Relaxed surfaces of Ti5Si4 (P41212)

Miller indices refer to the conventional cell with roughly a = 6.7 Å, c = 12.2 Å. A slab's termination, or an adsorbate's site, needn't be the most stable one. Unless it was free, the lattice is the bulk crystal's, which may come from another functional.

A (111) slab (48 Si and 60 Ti atoms), relaxed in r2SCAN with the first 43 atoms held:
108
Lattice="9.4532 0 0 4.7266 13.043 0 0 0 28.441" pbc="T T F"
Ti 6.374 2.462 11.729
Ti 3.105 6.553 11.755
Ti 9.453 2.826 11.872
Si 5.933 6.907 11.88
Ti 3.079 3.192 12.012
Si 9.749 7.063 11.952
Ti 11.072 12.45 12.28
Ti 7.806 8.665 12.548
Si 5.023 4.793 12.609
Si 10.66 4.95 12.681
Ti 4.727 9.031 12.688
Ti 7.832 5.304 12.805
Ti 11.101 9.395 12.832
Si 1.646 1.257 13.317
Ti 4.041 0.526 13.493
Ti 8.728 0.609 13.484
Si 9.157 10.979 13.474
Si 12.973 11.143 13.527
Ti 6.348 11.488 13.674
Si 7.808 3.007 13.998
Si 6.362 1.088 14.229
Si 3.091 7.627 14.182
Ti 5.412 6.716 14.345
Ti 10.178 6.772 14.408
Ti 3.107 5.072 14.483
Ti 5.412 3.428 14.621
Ti 10.178 3.372 14.558
Si 6.362 9.056 14.737
Si 3.091 2.516 14.784
Si 7.808 7.137 14.968
Ti 11.075 11.699 15.292
Si 8.246 12.044 15.439
Ti 8.728 9.534 15.482
Ti 4.041 9.618 15.473
Si 4.431 12.208 15.492
Si 11.099 8.887 15.649
Ti 1.648 0.749 16.134
Ti 7.832 4.84 16.161
Ti 4.727 1.113 16.278
Si 10.66 5.194 16.285
Ti 7.806 1.479 16.418
Si 5.023 5.351 16.357
Ti 6.346 10.737 16.686
Si 10.598 8.728 7.371
Si 5.284 9.052 7.484
Ti 7.849 8.415 7.664
Ti 7.716 5.054 8.019
Si 9.739 6.619 8.059
Si 5.863 6.785 8.094
Ti 9.416 10.746 8.303
Ti 12.58 10.12 8.393
Ti 3.087 7.187 8.621
Ti 6.362 11.122 8.766
Si 6.437 2.884 8.904
Si 13.658 12.664 8.881
Si 8.331 12.953 8.951
Ti 8.834 2.244 9.106
Ti 4.013 2.44 9.106
Ti 6.313 0.151 9.433
Si 3.046 4.791 9.704
Si 1.666 2.823 9.853
Ti 10.162 8.413 9.93
Si 7.86 9.394 9.92
Ti 5.44 5.113 10.005
Ti 5.434 8.505 10.002
Ti 10.094 5.172 10.118
Ti 7.814 6.798 10.081
Si 11.05 10.77 10.337
Si 7.804 4.211 10.433
Si 12.527 8.86 10.648
Ti 1.583 0.361 10.818
Si 8.273 0.71 11.017
Si 4.387 0.927 11.072
Ti 13.447 11.26 11.063
Ti 8.748 11.435 11.075
Si 6.358 10.615 11.306
Ti 3.095 6.981 16.912
Si 9.751 3.073 17.024
Si 5.919 3.256 17.135
Ti 9.475 7.302 17.101
Ti 3.093 3.573 17.189
Ti 6.358 7.686 17.17
Si 11.101 12.629 17.657
Si 4.418 9.266 17.864
Si 8.277 9.388 17.919
Ti 13.472 11.837 17.953
Ti 8.735 11.905 17.957
Ti 11.089 9.781 18.112
Si 3.069 1.248 18.322
Si 7.791 5.937 18.544
Ti 10.086 4.984 18.745
Si 6.35 12.451 18.722
Ti 7.835 3.357 18.813
Ti 5.455 5.179 18.835
Ti 5.425 1.651 18.953
Ti 0.683 1.758 19.05
Si 3.06 5.292 19.239
Si 11.14 7.318 19.174
Si 7.792 0.869 19.389
Ti 6.353 9.985 19.52
Ti 4.057 7.663 19.749
Ti 8.839 7.848 19.837
Si 6.422 7.366 19.965
Si 9.077 10.387 20.049
Ti 11.202 11.819 20.047
Si 3.73 10.192 20.08
Ti 4.681 12.452 20.598
Ti 11.07 9.176 20.952
